Relaxed surfaces of Sm4MgRu (F-43m)

Miller indices refer to the conventional cell with roughly a = 13.9 Å. A slab's termination, or an adsorbate's site, needn't be the most stable one. Unless it was free, the lattice is the bulk crystal's, which may come from another functional.

A (111) slab (4 Mg, 4 Ru and 16 Sm atoms), relaxed in RPBE with the first 11 atoms held:
24
Lattice="9.9955 0 0 -4.9977 8.6563 0 0 0 21.8391" pbc="T T F"
Sm 1.84 1.063 6.566
Sm 8.155 1.063 6.566
Sm 4.998 6.531 6.566
Mg 4.998 2.885 7.062
Sm -1.936 4.653 7.806
Sm 1.936 4.653 7.806
Sm 0 8.006 7.806
Ru 0 2.544 8.14
Ru -2.794 7.384 8.14
Ru 2.794 7.384 8.14
Sm 0 0 9.533
Sm 3.12 1.801 9.848
Sm 6.875 1.801 9.848
Sm 4.998 5.053 9.848
Sm 0 3.638 10.79
Sm -1.847 6.837 10.79
Sm 1.847 6.837 10.79
Ru 0 5.771 12.546
Mg 1.565 0.903 12.702
Mg 8.431 0.903 12.702
Mg 4.998 6.85 12.702
Sm 4.998 0.396 12.814
Sm 2.842 4.13 12.814
Sm 7.153 4.13 12.814

A (111) slab (4 Mg, 4 Ru and 16 Sm atoms), relaxed in RPBE with the first 13 atoms held:
24
Lattice="9.9955 0 0 -4.9977 8.6563 0 0 0 21.8391" pbc="T T F"
Sm 4.998 0.448 6.559
Mg 1.568 0.905 6.646
Mg 8.428 0.905 6.646
Sm 2.887 4.104 6.559
Sm 7.108 4.104 6.559
Mg 4.998 6.846 6.646
Ru 0 5.771 6.816
Sm 0 3.603 8.522
Sm -1.878 6.855 8.522
Sm 1.878 6.855 8.522
Sm 3.117 1.8 9.551
Sm 6.878 1.8 9.551
Sm 4.998 5.057 9.551
Sm 0 0 9.853
Ru 0 2.549 11.216
Ru -2.79 7.382 11.216
Ru 2.79 7.382 11.216
Sm -1.936 4.653 11.538
Sm 1.936 4.653 11.538
Sm 0 8.006 11.538
Mg 4.998 2.885 12.277
Sm 1.846 1.066 12.79
Sm 8.149 1.066 12.79
Sm 4.998 6.524 12.79

A (111) slab with H added as an adsorbate (1 H, 4 Mg, 4 Ru and 16 Sm atoms), relaxed in RPBE with the first 13 atoms held:
25
Lattice="9.9955 0 0 -4.9977 8.6563 0 0 0 21.8391" pbc="T T F"
Sm 4.998 0.448 6.559
Mg 1.568 0.905 6.646
Mg 8.428 0.905 6.646
Sm 2.887 4.104 6.559
Sm 7.108 4.104 6.559
Mg 4.998 6.846 6.646
Ru 0 5.771 6.816
Sm 0 3.603 8.522
Sm -1.878 6.855 8.522
Sm 1.878 6.855 8.522
Sm 3.117 1.8 9.551
Sm 6.878 1.8 9.551
Sm 4.998 5.057 9.551
Sm -0.001 0 9.836
Ru -0.005 2.545 11.22
Ru -2.794 7.387 11.219
Ru 2.795 7.382 11.22
Sm -1.937 4.654 11.54
Sm 1.934 4.654 11.54
Sm 0 8.007 11.54
Mg 4.996 2.886 12.284
Sm 1.786 1.033 12.814
Sm 8.207 1.032 12.815
Sm 4.997 6.593 12.814
H -0.001 0 14.015

A (111) slab with H added as an adsorbate (1 H, 4 Mg, 4 Ru and 16 Sm atoms), relaxed in RPBE with the first 11 atoms held:
25
Lattice="9.9955 0 0 -4.9977 8.6563 0 0 0 21.8391" pbc="T T F"
Sm 1.84 1.063 6.566
Sm 8.155 1.063 6.566
Sm 4.998 6.531 6.566
Mg 4.998 2.885 7.062
Sm -1.936 4.653 7.806
Sm 1.936 4.653 7.806
Sm 0 8.006 7.806
Ru 0 2.544 8.14
Ru -2.794 7.384 8.14
Ru 2.794 7.384 8.14
Sm 0 0 9.533
Sm 6.871 1.804 9.754
Sm 3.126 1.818 9.891
Sm 4.986 5.041 9.89
Sm -0.028 3.619 10.771
Sm -1.848 6.838 10.823
Sm 1.85 6.872 10.77
Ru 0.094 5.718 12.56
Mg 1.593 0.901 12.712
Mg 8.436 0.899 12.698
Mg 5.014 6.825 12.712
Sm 5.124 0.508 12.846
Sm 7.115 3.961 12.847
Sm 2.619 4.26 12.886
H 6.812 1.835 13.777

A (111) slab with OH added as an adsorbate (1 H, 4 Mg, 1 O, 4 Ru and 16 Sm atoms), relaxed in RPBE with the first 11 atoms held:
26
Lattice="9.9955 0 0 -4.9977 8.6563 0 0 0 21.8391" pbc="T T F"
Sm 1.84 1.063 6.566
Sm 8.155 1.063 6.566
Sm 4.998 6.531 6.566
Mg 4.998 2.885 7.062
Sm -1.936 4.653 7.806
Sm 1.936 4.653 7.806
Sm 0 8.006 7.806
Ru 0 2.544 8.14
Ru -2.794 7.384 8.14
Ru 2.794 7.384 8.14
Sm 0 0 9.533
Sm 3.133 1.809 9.818
Sm 6.863 1.809 9.818
Sm 4.998 5.039 9.817
Sm 0 3.645 10.839
Sm -1.841 6.834 10.839
Sm 1.841 6.834 10.84
Ru 0 5.773 12.531
Mg 1.558 0.899 12.66
Mg 8.439 0.9 12.66
Mg 4.997 6.858 12.66
Sm 4.998 0.65 12.817
Sm 3.063 4.003 12.817
Sm 6.933 4.003 12.817
O 4.998 2.885 13.919
H 4.998 2.885 14.895

A (111) slab with OH added as an adsorbate (1 H, 4 Mg, 1 O, 4 Ru and 16 Sm atoms), relaxed in RPBE with the first 13 atoms held:
26
Lattice="9.9955 0 0 -4.9977 8.6563 0 0 0 21.8391" pbc="T T F"
Sm 4.998 0.448 6.559
Mg 1.568 0.905 6.646
Mg 8.428 0.905 6.646
Sm 2.887 4.104 6.559
Sm 7.108 4.104 6.559
Mg 4.998 6.846 6.646
Ru 0 5.771 6.816
Sm 0 3.603 8.522
Sm -1.878 6.855 8.522
Sm 1.878 6.855 8.522
Sm 3.117 1.8 9.551
Sm 6.878 1.8 9.551
Sm 4.998 5.057 9.551
Sm 0 0 9.829
Ru 0 2.552 11.212
Ru -2.788 7.381 11.212
Ru 2.788 7.381 11.212
Sm -1.943 4.649 11.554
Sm 1.942 4.65 11.554
Sm 0 8.014 11.554
Mg 4.997 2.885 12.315
Sm 1.796 1.037 12.82
Sm 8.199 1.037 12.82
Sm 4.998 6.582 12.82
O 0 0 14.199
H 0 0 15.173
